Relaxed surfaces of Ge3Al4O12 (C2/m)

Miller indices refer to the conventional cell with roughly a = 13.4 Å, b = 2.9 Å, c = 9.9 Å, beta = 107.2°. A slab's termination, or an adsorbate's site, needn't be the most stable one. Unless it was free, the lattice is the bulk crystal's, which may come from another functional.

A (001) slab (8 Al, 6 Ge and 24 O atoms), relaxed in r2SCAN with the first 20 atoms held:
38
Lattice="2.8883 0 0 -1.4442 6.7058 0 0 0 32.6298" pbc="T T F"
O 0 5.121 11.56
O 0 0.728 12.076
Ge 1.444 1.771 12.66
Al 0 4.597 13.268
O 0 2.83 13.395
O 1.444 5.193 14.05
O 1.444 0.75 14.301
Ge 0 0 15.245
O 0 5.956 16.19
O 0 1.513 16.44
O 1.444 3.876 17.095
Al 1.444 2.109 17.222
Ge 0 4.935 17.83
O 1.444 5.978 18.415
O 1.444 1.584 18.93
O 0 3.851 19.306
Al 0 0.546 19.767
Al 1.444 3.134 20.204
O 0 6.535 20.664
O 0 2.096 21.04
O 0 4.627 6.956
O 0 0.301 7.6
Al 1.444 5.116 7.622
Ge 1.444 1.193 8.452
O 0 2.349 8.828
O 1.444 4.657 9.454
O 1.444 0.197 9.898
Al 0 3.62 10.237
Al 1.444 6.124 10.746
O 1.444 2.845 11.145
O 1.444 4.397 21.561
Ge 0 5.448 22.151
Al 0 1.557 22.733
O 1.444 6.521 22.861
O 1.444 2.141 23.546
O 0 4.51 23.803
Ge 1.444 3.583 24.731
O 0 3.182 25.76

A (201) slab (12 Al, 9 Ge and 36 O atoms), relaxed in r2SCAN:
57
Lattice="2.8883 0 0 -1.4442 13.5859 0 0 0 28.8142" pbc="T T F"
O 1.444 12.906 6.95
O 1.444 6.716 7.816
Al 0 12.928 7.777
O 0 9.005 8.46
Ge 0 7.157 8.776
Al 1.444 10.091 8.777
O 0 11.359 8.817
O 1.444 0.66 9.07
O 0 5.162 9.489
O 0 2.834 9.768
Ge 1.444 4.066 9.866
O 1.444 7.44 10.186
Ge 0 0.9 10.268
O 1.444 10.203 10.656
O 1.444 12.705 10.697
Al 0 11.593 10.768
O 1.444 1.308 11.452
Al 1.444 8.599 11.489
O 1.444 4.265 11.7
O 0 8.495 12.487
O 0 11.501 12.622
Al 0 4.119 12.698
Al 1.444 1.218 13.302
O 0 0.073 13.484
O 0 2.539 13.48
O 0 5.485 13.791
Ge 1.444 11.836 13.751
O 1.444 9.974 14.231
Ge 0 8.783 14.407
O 1.444 7.591 14.583
O 0 12.08 15.023
Ge 1.444 5.729 15.063
O 1.444 1.44 15.334
O 1.444 3.906 15.331
Al 0 2.761 15.512
Al 0 13.446 16.116
O 0 6.065 16.192
O 0 9.071 16.327
O 1.444 13.3 17.114
Al 1.444 8.966 17.326
O 0 2.671 17.363
Al 0 5.972 18.046
O 1.444 4.86 18.117
O 1.444 7.362 18.158
Ge 1.444 3.08 18.546
O 1.444 10.125 18.628
Ge 1.444 13.499 18.949
O 1.444 1.145 19.046
O 0 12.403 19.325
O 0 3.319 19.745
O 0 6.206 19.997
Al 1.444 7.474 20.037
Ge 0 10.408 20.038
O 0 8.56 20.355
Al 0 4.637 21.037
O 1.444 10.849 20.998
O 1.444 4.659 21.864

A (100) slab (8 Al, 6 Ge and 24 O atoms), relaxed in r2SCAN with the first 15 atoms held:
38
Lattice="2.8883 0 0 0 9.9513 0 0 0 27.3941" pbc="T T F"
O 0 7.328 11.642
Al 0 4.141 11.881
O 0 0.678 11.971
O 1.444 5.214 12.29
Ge 1.444 6.95 12.874
O 1.444 8.824 13.348
O 0 3.24 13.505
Ge 0 0 13.775
O 0 6.711 14.046
O 1.444 1.128 14.202
Ge 1.444 3.001 14.677
O 1.444 4.737 15.26
O 0 9.273 15.58
Al 0 5.81 15.67
O 0 2.623 15.909
O 0 6.961 6.827
O 1.444 1.299 6.967
Ge 1.444 7.914 7.432
O 0 9.129 7.782
Ge 0 1.103 7.996
O 0 2.946 8.618
O 1.444 7.208 9.198
O 1.444 0.812 9.43
Al 1.444 3.682 9.368
O 0 4.898 10
Al 0 6.68 10
Al 1.444 1.184 11.109
O 1.444 3.021 11.129
O 1.444 6.927 16.584
Al 1.444 8.819 16.565
Al 0 3.052 17.639
O 0 4.945 17.567
O 0 9.055 17.888
Al 1.444 5.935 18.161
O 1.444 2.681 18.418
O 0 6.695 19.173
Ge 0 8.45 19.525
O 1.444 8.853 20.412
